Relaxed structures from a DFT study of Ta (Im-3m); in tension along [100]

They can include metastable forms, forms that only their symmetry keeps from distorting, and reference structures, such as a clean host or a free molecule. Many lattices were held, and may come from another functional.

The crystal (Ta), relaxed in r2SCAN with its tensile strain held at 1% and its other strains free:
{"group": "I4/mmm", "cell": {"a": 3.29, "c": 3.336}, "sites": [["Ta", "2a", 0, 0, 0]]}

The crystal (Ta), relaxed in r2SCAN with its tensile strain held at 2.5% and its other strains free:
{"group": "I4/mmm", "cell": {"a": 3.273, "c": 3.385}, "sites": [["Ta", "2a", 0, 0, 0]]}

The crystal (Ta), relaxed in r2SCAN with its tensile strain held at 5% and its other strains free:
{"group": "I4/mmm", "cell": {"a": 3.245, "c": 3.468}, "sites": [["Ta", "2a", 0, 0, 0]]}

The crystal (Ta), relaxed in r2SCAN with its tensile strain held at 7.5% and its other strains free:
{"group": "I4/mmm", "cell": {"a": 3.217, "c": 3.551}, "sites": [["Ta", "2a", 0, 0, 0]]}

The crystal (Ta), relaxed in r2SCAN with its tensile strain held at 10% and its other strains free:
{"group": "I4/mmm", "cell": {"a": 3.191, "c": 3.633}, "sites": [["Ta", "2a", 0, 0, 0]]}

The crystal (Ta), relaxed in r2SCAN with its tensile strain held at 12.5% and its other strains free:
{"group": "I4/mmm", "cell": {"a": 3.165, "c": 3.716}, "sites": [["Ta", "2a", 0, 0, 0]]}

The crystal (Ta), relaxed in r2SCAN with its tensile strain held at 15% and its other strains free:
{"group": "I4/mmm", "cell": {"a": 3.139, "c": 3.798}, "sites": [["Ta", "2a", 0, 0, 0]]}

The crystal (Ta), relaxed in r2SCAN with its tensile strain held at 17.5% and its other strains free:
{"group": "I4/mmm", "cell": {"a": 3.113, "c": 3.881}, "sites": [["Ta", "2a", 0, 0, 0]]}

The crystal (Ta), relaxed in r2SCAN with its tensile strain held at 20% and its other strains free:
{"group": "I4/mmm", "cell": {"a": 3.082, "c": 3.963}, "sites": [["Ta", "2a", 0, 0, 0]]}

The crystal (Ta), relaxed in r2SCAN with its tensile strain held at 18.75% and its other strains free:
{"group": "I4/mmm", "cell": {"a": 3.097, "c": 3.922}, "sites": [["Ta", "2a", 0, 0, 0]]}

The crystal (Ta), relaxed in r2SCAN with its tensile strain held at 18.12% and its other strains free:
{"group": "I4/mmm", "cell": {"a": 3.105, "c": 3.901}, "sites": [["Ta", "2a", 0, 0, 0]]}

The crystal (Ta), relaxed in r2SCAN with its tensile strain held at 16.4% and its other strains free:
{"group": "I4/mmm", "cell": {"a": 3.125, "c": 3.845}, "sites": [["Ta", "2a", 0, 0, 0]]}

The crystal (Ta), relaxed in PBEsol with its tensile strain held at 1% and its other strains free:
{"group": "I4/mmm", "cell": {"a": 3.268, "c": 3.313}, "sites": [["Ta", "2a", 0, 0, 0]]}

The crystal (Ta), relaxed in PBEsol with its tensile strain held at 2.5% and its other strains free:
{"group": "I4/mmm", "cell": {"a": 3.251, "c": 3.362}, "sites": [["Ta", "2a", 0, 0, 0]]}

The crystal (Ta), relaxed in PBEsol with its tensile strain held at 5% and its other strains free:
{"group": "I4/mmm", "cell": {"a": 3.224, "c": 3.444}, "sites": [["Ta", "2a", 0, 0, 0]]}

The crystal (Ta), relaxed in PBEsol with its tensile strain held at 7.5% and its other strains free:
{"group": "I4/mmm", "cell": {"a": 3.197, "c": 3.526}, "sites": [["Ta", "2a", 0, 0, 0]]}

The crystal (Ta), relaxed in PBEsol with its tensile strain held at 10% and its other strains free:
{"group": "I4/mmm", "cell": {"a": 3.171, "c": 3.608}, "sites": [["Ta", "2a", 0, 0, 0]]}

The crystal (Ta), relaxed in PBEsol with its tensile strain held at 12.5% and its other strains free:
{"group": "I4/mmm", "cell": {"a": 3.146, "c": 3.69}, "sites": [["Ta", "2a", 0, 0, 0]]}

The crystal (Ta), relaxed in PBEsol with its tensile strain held at 15% and its other strains free:
{"group": "I4/mmm", "cell": {"a": 3.12, "c": 3.772}, "sites": [["Ta", "2a", 0, 0, 0]]}

The crystal (Ta), relaxed in PBEsol with its tensile strain held at 17.5% and its other strains free:
{"group": "I4/mmm", "cell": {"a": 3.094, "c": 3.854}, "sites": [["Ta", "2a", 0, 0, 0]]}

The crystal (Ta), relaxed in PBEsol with its tensile strain held at 20% and its other strains free:
{"group": "I4/mmm", "cell": {"a": 3.064, "c": 3.936}, "sites": [["Ta", "2a", 0, 0, 0]]}

The crystal (Ta), relaxed in PBEsol with its tensile strain held at 18.75% and its other strains free:
{"group": "I4/mmm", "cell": {"a": 3.079, "c": 3.895}, "sites": [["Ta", "2a", 0, 0, 0]]}

The crystal (Ta), relaxed in PBEsol with its tensile strain held at 16.65% and its other strains free:
{"group": "I4/mmm", "cell": {"a": 3.103, "c": 3.826}, "sites": [["Ta", "2a", 0, 0, 0]]}

The crystal (Ta), relaxed in RPBE with its tensile strain held at 1% and its other strains free:
{"group": "I4/mmm", "cell": {"a": 3.325, "c": 3.371}, "sites": [["Ta", "2a", 0, 0, 0]]}

The crystal (Ta), relaxed in RPBE with its tensile strain held at 2.5% and its other strains free:
{"group": "I4/mmm", "cell": {"a": 3.307, "c": 3.421}, "sites": [["Ta", "2a", 0, 0, 0]]}

The crystal (Ta), relaxed in RPBE with its tensile strain held at 5% and its other strains free:
{"group": "I4/mmm", "cell": {"a": 3.278, "c": 3.504}, "sites": [["Ta", "2a", 0, 0, 0]]}

The crystal (Ta), relaxed in RPBE with its tensile strain held at 7.5% and its other strains free:
{"group": "I4/mmm", "cell": {"a": 3.25, "c": 3.588}, "sites": [["Ta", "2a", 0, 0, 0]]}

The crystal (Ta), relaxed in RPBE with its tensile strain held at 10% and its other strains free:
{"group": "I4/mmm", "cell": {"a": 3.223, "c": 3.671}, "sites": [["Ta", "2a", 0, 0, 0]]}

The crystal (Ta), relaxed in RPBE with its tensile strain held at 12.5% and its other strains free:
{"group": "I4/mmm", "cell": {"a": 3.197, "c": 3.755}, "sites": [["Ta", "2a", 0, 0, 0]]}

The crystal (Ta), relaxed in RPBE with its tensile strain held at 15% and its other strains free:
{"group": "I4/mmm", "cell": {"a": 3.17, "c": 3.838}, "sites": [["Ta", "2a", 0, 0, 0]]}

The crystal (Ta), relaxed in RPBE with its tensile strain held at 17.5% and its other strains free:
{"group": "I4/mmm", "cell": {"a": 3.143, "c": 3.922}, "sites": [["Ta", "2a", 0, 0, 0]]}

The crystal (Ta), relaxed in RPBE with its tensile strain held at 20% and its other strains free:
{"group": "I4/mmm", "cell": {"a": 3.112, "c": 4.005}, "sites": [["Ta", "2a", 0, 0, 0]]}

The crystal (Ta), relaxed in RPBE with its tensile strain held at 18.75% and its other strains free:
{"group": "I4/mmm", "cell": {"a": 3.127, "c": 3.963}, "sites": [["Ta", "2a", 0, 0, 0]]}

The crystal (Ta), relaxed in RPBE with its tensile strain held at 18.12% and its other strains free:
{"group": "I4/mmm", "cell": {"a": 3.136, "c": 3.942}, "sites": [["Ta", "2a", 0, 0, 0]]}

The crystal (Ta), relaxed in RPBE with its tensile strain held at 16.56% and its other strains free:
{"group": "I4/mmm", "cell": {"a": 3.153, "c": 3.89}, "sites": [["Ta", "2a", 0, 0, 0]]}
